Relaxed point defects in Ga2Al7As9 (P63cm)

Each is one defect in a periodic cell, named by the atoms that it adds and removes. Nearby atoms may have rearranged, and its site needn't be the most stable one. Unless it was free, the lattice is the bulk crystal's, which may come from another functional.

S in place of one As atom (Al42As53Ga12S, charge -1), relaxed in r2SCAN+rVV10:
108
Lattice="10.3908 5.9991 0 0 11.9982 0 0 0 19.6421" pbc="T T T"
Al 3.462 5.993 0.006
Al 10.378 5.991 -0.002
As -0.001 -0.001 2.465
As 3.428 5.972 2.471
As 0.005 7.956 2.468
As 6.936 7.995 2.468
As 3.458 9.978 2.457
As 6.935 11.956 2.46
As 3.438 13.98 2.462
As 6.918 15.975 2.455
S 10.382 9.976 2.582
Al 2.239 3.977 3.267
Al 5.765 5.982 3.27
Al 2.308 7.989 3.286
Al 9.262 8.034 3.269
Al 5.761 9.979 3.283
Al 9.262 11.926 3.264
Al 2.307 11.976 3.279
Al 5.769 13.977 3.27
Al 9.229 15.978 3.272
As 2.297 3.994 5.719
As 5.77 5.998 5.727
As 2.311 7.999 5.742
As 9.242 8.005 5.721
As 5.773 9.996 5.74
As 2.31 11.995 5.738
As 9.244 11.984 5.717
As 5.773 13.99 5.725
As 9.24 15.997 5.726
Al 4.615 3.995 6.531
Al 8.082 6.001 6.534
Al 8.088 13.995 6.529
Al 1.156 1.999 6.558
Al 1.155 5.998 6.554
Al 4.622 8.001 6.556
Al 1.157 9.998 6.558
Al 8.085 9.996 6.557
Al 4.617 11.996 6.556
As 1.16 2.012 9.005
As 4.611 4.009 8.979
As 1.162 6 9
As 8.09 6.004 8.982
As 4.625 8.011 9.003
As 1.153 10.01 9.003
As 8.083 10.008 9.003
As 4.628 12.003 9.001
As 8.092 14.004 8.98
Al 0.003 0.014 9.834
Ga 3.471 2.007 9.833
Ga 6.929 4.005 9.809
Al 3.472 6.011 9.832
Ga 0.005 8.006 9.83
Ga 6.933 8.002 9.831
Ga 3.467 10.009 9.838
Al 6.936 12.014 9.833
Ga 0.004 4.009 9.85
As 0.001 0.021 12.282
As 3.475 2.023 12.285
As 0.007 4.02 12.305
As 6.935 4.018 12.262
As 3.475 6.018 12.279
As 0.006 8.017 12.283
As 6.937 8.012 12.284
As 3.47 10.02 12.295
As 6.939 12.026 12.28
Al 1.167 2.007 13.109
Al 4.634 4.019 13.104
Al 1.17 6.024 13.115
Al 8.083 6.006 13.109
Al 4.627 8.013 13.106
Al 1.154 10.016 13.104
Al 8.075 10.016 13.107
Al 4.63 12.018 13.105
Al 8.087 14.024 13.107
As 1.167 1.981 15.542
As 4.602 4.005 15.544
As 8.088 6.019 15.549
As 8.058 9.999 15.542
As 8.1 13.983 15.547
As 1.167 6.017 15.553
As 4.619 7.996 15.555
As 1.149 10.003 15.555
As 4.626 12.007 15.557
Al 2.274 3.993 16.419
Al 5.782 5.985 16.359
Al 2.308 8.004 16.357
Al 9.259 8.039 16.418
Al 5.769 9.994 16.356
Al 2.313 11.998 16.356
Al 9.254 11.961 16.424
Al 5.785 14.015 16.354
Al 9.216 16 16.356
Ga 0.002 3.997 18.18
As 5.753 5.996 18.824
As 2.316 7.998 18.816
As 5.776 9.982 18.816
As 2.299 12 18.814
As 5.777 13.973 18.809
As 9.236 16 18.82
As 2.375 4.001 18.87
As 9.198 7.939 18.862
As 9.22 12.06 18.878
Ga 0 8.017 19.637
Ga 6.92 7.971 19.638
Ga 3.465 9.999 19.624
Al 6.937 11.983 19.631
Ga 3.47 13.995 19.627
Ga 6.919 15.987 19.624

S in place of one As atom (Al42As53Ga12S, atomic moments summing to 0.4 μB), relaxed in r2SCAN+rVV10:
108
Lattice="10.3908 5.9991 0 0 11.9982 0 0 0 19.6421" pbc="T T T"
Al 3.466 6.003 0.016
Ga 0.012 8.02 0.007
Ga 6.905 7.987 0.008
Al 0.005 11.979 0.009
Al 6.91 11.977 0.005
Ga 3.477 13.965 0
As 0 0.004 2.465
As 3.428 5.97 2.47
As 0.003 7.952 2.468
As 6.939 7.995 2.468
As 3.458 9.977 2.458
As 6.938 11.957 2.463
As 3.436 13.98 2.464
As 6.921 15.976 2.458
S 10.385 9.977 2.553
Al 2.242 3.978 3.276
Al 5.768 5.98 3.275
Al 2.308 7.988 3.289
Al 9.262 8.034 3.277
Al 5.761 9.979 3.288
Al 9.261 11.927 3.273
Al 2.307 11.974 3.286
Al 5.77 13.981 3.274
Al 9.23 15.98 3.275
As 2.295 3.994 5.72
As 5.77 5.998 5.726
As 2.31 7.997 5.742
As 9.243 8.007 5.723
As 5.772 9.996 5.74
As 2.311 11.994 5.739
As 9.245 11.983 5.718
As 5.772 13.991 5.724
As 9.24 15.995 5.725
Al 4.615 3.996 6.531
Al 8.083 6.001 6.531
Al 8.087 13.995 6.53
Al 1.157 1.998 6.558
Al 1.155 5.998 6.555
Al 4.621 8.001 6.555
Al 1.156 9.997 6.556
Al 8.082 9.997 6.557
Al 4.618 11.997 6.556
As 1.159 2.012 9.004
As 4.61 4.01 8.98
As 1.162 6.001 9
As 8.092 6.008 8.98
As 4.624 8.01 9.001
As 1.153 10.009 9.001
As 8.082 10.008 9.002
As 4.626 12.002 9.001
As 8.091 14.003 8.98
Al 0.004 0.013 9.83
Ga 3.469 2.008 9.825
Ga 0.002 4.009 9.837
Ga 6.93 4.008 9.795
Al 3.471 6.013 9.828
Ga 0.004 8.005 9.823
Ga 6.932 8.004 9.825
Ga 3.466 10.008 9.831
Al 6.935 12.013 9.829
As 0.006 0.023 12.281
As 3.471 2.022 12.283
As 0.007 4.02 12.295
As 6.935 4.021 12.251
As 3.472 6.02 12.279
As 0.007 8.017 12.281
As 6.937 8.017 12.283
As 3.47 10.02 12.289
As 6.938 12.022 12.28
Al 1.164 2.014 13.103
Al 4.634 4.019 13.082
Al 1.165 6.019 13.101
Al 8.084 6.008 13.086
Al 4.626 8.015 13.095
Al 1.156 10.017 13.093
Al 8.083 10.017 13.1
Al 4.628 12.018 13.093
Al 8.085 14.026 13.084
As 4.625 4.004 15.529
As 8.079 6 15.534
As 4.619 7.997 15.548
As 1.153 10 15.548
As 4.622 12.002 15.548
As 8.084 14.006 15.53
As 1.16 1.996 15.552
As 1.159 6.005 15.553
As 8.076 10.002 15.551
Al 2.312 3.995 16.365
Al 5.778 5.994 16.36
Al 2.309 8.001 16.357
Al 9.237 8.003 16.367
Al 5.77 9.994 16.354
Al 2.313 11.996 16.354
Al 9.236 12 16.365
Al 5.777 14.004 16.352
Al 9.229 16 16.357
Ga 0.003 4.002 18.686
As 2.405 3.988 18.815
As 5.761 5.997 18.822
As 9.193 7.923 18.813
As 2.315 7.992 18.813
As 5.768 9.984 18.811
As 2.304 11.99 18.81
As 9.192 12.083 18.815
As 5.781 13.981 18.808
As 9.234 15.998 18.819
Ga 3.463 9.991 19.635
Ga 6.923 15.991 19.638

S in place of one As atom (Al98As125Ga28S, charge +1), relaxed in r2SCAN+rVV10:
252
Lattice="3.4636 17.9974 0 -13.8544 11.9982 0 -3.4636 5.9991 19.6421" pbc="T T T"
Al -3.484 5.987 0.006
Ga -6.93 7.988 0.004
Ga -10.386 9.978 0.003
Ga -3.465 9.992 0.003
Al -6.927 11.986 0.01
Al 0.003 11.994 0.009
Ga -3.464 13.99 0.001
Ga -6.927 15.995 0.003
Ga -0.001 15.992 0.004
Al -10.388 18.01 0.007
Al -3.468 17.992 0.009
Ga -6.93 19.994 0.004
Ga -0.027 19.998 -0.001
Ga -10.383 22.003 0.002
Ga -3.48 21.992 0.002
Al -6.929 23.989 0.011
Ga -10.387 25.992 0.004
Al -10.378 29.975 0.007
S 0.001 3.994 2.472
As -3.443 5.961 2.461
As -6.912 7.982 2.463
As 0.01 7.963 2.457
As -10.383 9.986 2.463
As -3.466 9.992 2.462
As -6.94 11.999 2.464
As 0.002 11.978 2.463
As -10.423 13.999 2.457
As -3.464 13.992 2.46
As -6.926 15.995 2.462
As 0.002 15.99 2.463
As -10.429 17.991 2.461
As -3.453 18.002 2.463
As -6.945 19.982 2.463
As 0.021 20.015 2.459
As -10.389 22.003 2.462
As -3.474 21.986 2.462
As -6.927 23.991 2.465
As -10.389 26.01 2.463
As -10.374 30.025 2.462
Al -1.147 2.01 3.275
Al -1.148 5.979 3.276
Al -4.602 7.986 3.281
Al -8.071 9.986 3.28
Al -1.16 9.98 3.281
Al -11.533 11.979 3.29
Al -4.626 11.997 3.278
Al -8.091 14.004 3.28
Al -1.156 13.983 3.278
Al -11.56 15.993 3.277
Al -4.61 15.996 3.277
Al 2.306 16.011 3.281
Al -8.097 17.979 3.281
Al -1.142 17.993 3.28
Al -11.542 20.011 3.291
Al -4.631 19.985 3.28
Al -8.081 21.992 3.282
Al -1.174 21.986 3.29
Al -11.546 24.004 3.28
Al -4.62 23.99 3.283
Al -8.082 25.989 3.284
As -1.142 2.02 5.714
As -1.141 5.972 5.716
As -4.614 7.99 5.731
As -8.079 9.991 5.732
As -1.153 9.993 5.73
As -11.541 11.991 5.737
As -4.618 11.993 5.729
As -8.085 13.995 5.729
As -1.153 13.995 5.729
As -11.571 15.994 5.716
As -4.619 15.996 5.728
As -8.089 17.994 5.73
As -1.153 17.998 5.729
As -11.544 20 5.738
As -4.623 19.994 5.732
As -8.082 21.996 5.733
As -1.161 21.993 5.737
As -11.543 23.998 5.731
As -4.619 23.991 5.734
As -8.079 25.992 5.735
As -11.543 28 5.73
Al -2.304 7.995 6.536
Al -5.769 9.994 6.549
Al -2.311 11.998 6.546
Al -5.77 13.998 6.544
Al 1.156 14.001 6.548
Al -9.24 15.993 6.537
Al -2.308 15.994 6.546
Al -5.777 17.994 6.549
Al 1.154 18.001 6.535
Al -2.32 3.996 6.559
Al -9.231 11.992 6.553
Al -12.694 13.988 6.556
Al -12.696 18.006 6.558
Al -9.232 20.001 6.554
Al -2.315 19.994 6.553
Al -12.699 22.002 6.554
Al -5.774 21.993 6.554
Al -9.237 23.996 6.554
Al -2.316 23.997 6.556
Al -5.77 25.994 6.553
Al -9.234 27.988 6.554
As -2.312 4.006 9.003
As -2.305 7.996 8.988
As -5.77 10.003 8.998
As -9.229 12 9
As -2.303 12.001 8.995
As -12.699 13.998 8.999
As -5.772 13.999 8.993
As -9.241 16.002 8.988
As -2.309 16.004 8.995
As -12.695 18.002 9.002
As -5.773 18.001 8.997
As 1.161 18.008 8.987
As -9.236 20.001 9.001
As -2.313 20 9
As -12.7 22.006 9.002
As -5.774 22.003 9.002
As -9.232 23.999 9.002
As -2.307 24.001 9.003
As -12.696 26.002 8.997
As -5.77 25.998 9.002
As -9.234 28.001 9.001
Al -3.464 6.009 9.834
Ga -6.924 8.008 9.828
Ga -3.459 10.004 9.82
Al -6.921 12.005 9.833
Ga -10.387 14.002 9.821
Ga -3.462 14.003 9.821
Ga -13.854 16.003 9.823
Ga -6.925 16.001 9.819
Ga 0.002 16.008 9.818
Al -10.385 18.004 9.831
Al -3.465 18.002 9.83
Ga -13.854 20.007 9.825
Ga -6.926 20.003 9.827
Ga -0.003 19.999 9.823
Ga -10.391 22.003 9.831
Ga -3.466 22.005 9.829
Al -13.852 24.008 9.833
Al -6.926 24.004 9.835
Ga -10.387 26.001 9.825
Ga -6.924 28.001 9.826
Al -10.39 29.999 9.831
As -3.461 6.005 12.288
As -6.927 8.005 12.288
As -3.459 10.002 12.283
As -6.925 12.002 12.287
As -10.39 14.004 12.279
As -3.461 14.005 12.282
As -13.852 16.003 12.281
As -6.926 16.001 12.282
As 0.004 16.008 12.277
As -10.388 18.002 12.284
As -3.463 18.004 12.283
As -13.852 20.003 12.285
As -6.926 20.005 12.285
As 0.001 20.003 12.281
As -10.391 22.003 12.29
As -3.461 22.006 12.289
As -13.852 24.004 12.287
As -6.927 24.002 12.287
As -10.388 26.003 12.283
As -6.926 28.002 12.284
As -10.39 30.002 12.283
Al -2.306 8.004 13.095
Al -5.768 10.003 13.093
Al -9.235 12.004 13.092
Al -2.307 12.005 13.09
Al -12.698 14.003 13.093
Al -5.769 14.002 13.095
Al -16.16 16.002 13.093
Al -9.234 16.001 13.093
Al -2.305 16.006 13.089
Al -12.696 18.002 13.093
Al -5.772 18.003 13.092
Al -9.234 20.003 13.096
Al -2.307 20.003 13.094
Al -12.701 22.004 13.099
Al -5.77 22.004 13.097
Al -9.235 24.004 13.097
Al -2.306 24.006 13.1
Al -12.697 26.006 13.09
Al -5.773 26.002 13.095
Al -9.234 28.002 13.093
Al -12.697 30.004 13.094
As -9.237 12.003 15.546
As -2.308 12.002 15.55
As -12.699 14 15.546
As -9.233 15.999 15.547
As -2.305 16.005 15.544
As -12.695 17.998 15.548
As -5.771 18 15.547
As -2.307 20.002 15.549
As -12.698 26.002 15.545
As -5.775 25.998 15.549
As -9.235 28 15.546
As -12.697 29.999 15.546
As -12.698 33.996 15.547
As -2.307 8.002 15.554
As -5.771 10.002 15.552
As -5.769 14 15.555
As -9.235 20 15.55
As -12.702 22 15.559
As -5.771 22.001 15.551
As -9.237 23.999 15.55
As -2.306 24.003 15.559
Al -4.615 8.007 16.364
Al -8.087 9.999 16.355
Al -4.613 11.996 16.361
Al -8.082 14 16.364
Al -1.151 14.007 16.355
Al -11.543 15.994 16.363
Al -4.614 16 16.361
Al -15.002 17.993 16.357
Al -8.078 17.998 16.364
Al -1.149 18.002 16.363
Al -11.545 19.998 16.365
Al -4.617 20 16.364
Al -15.014 21.999 16.363
Al -8.082 21.997 16.364
Al -1.151 21.996 16.365
Al -11.543 24.002 16.364
Al -4.617 24 16.365
Al -8.086 26 16.364
Al -11.544 27.998 16.361
Al -8.081 29.997 16.362
Al -11.544 31.996 16.363
As -4.63 7.979 18.839
As -8.096 9.997 18.808
As -4.629 12.011 18.837
As -8.082 13.992 18.817
As -11.543 15.992 18.815
As -4.618 15.998 18.815
As -15.007 17.981 18.81
As -8.084 17.992 18.817
As -1.156 17.999 18.815
As -11.541 19.99 18.818
As -4.616 19.993 18.816
As -14.992 21.991 18.839
As -8.083 21.994 18.816
As -1.155 21.995 18.818
As -11.549 23.995 18.817
As -4.623 23.993 18.818
As -15.001 26.002 18.809
As -8.086 25.989 18.816
As -11.542 27.995 18.812
As -8.088 29.993 18.813
As -11.545 31.986 18.814
Ga -3.466 9.992 19.538
Ga -3.448 14.011 19.638
Ga -13.846 19.965 19.639
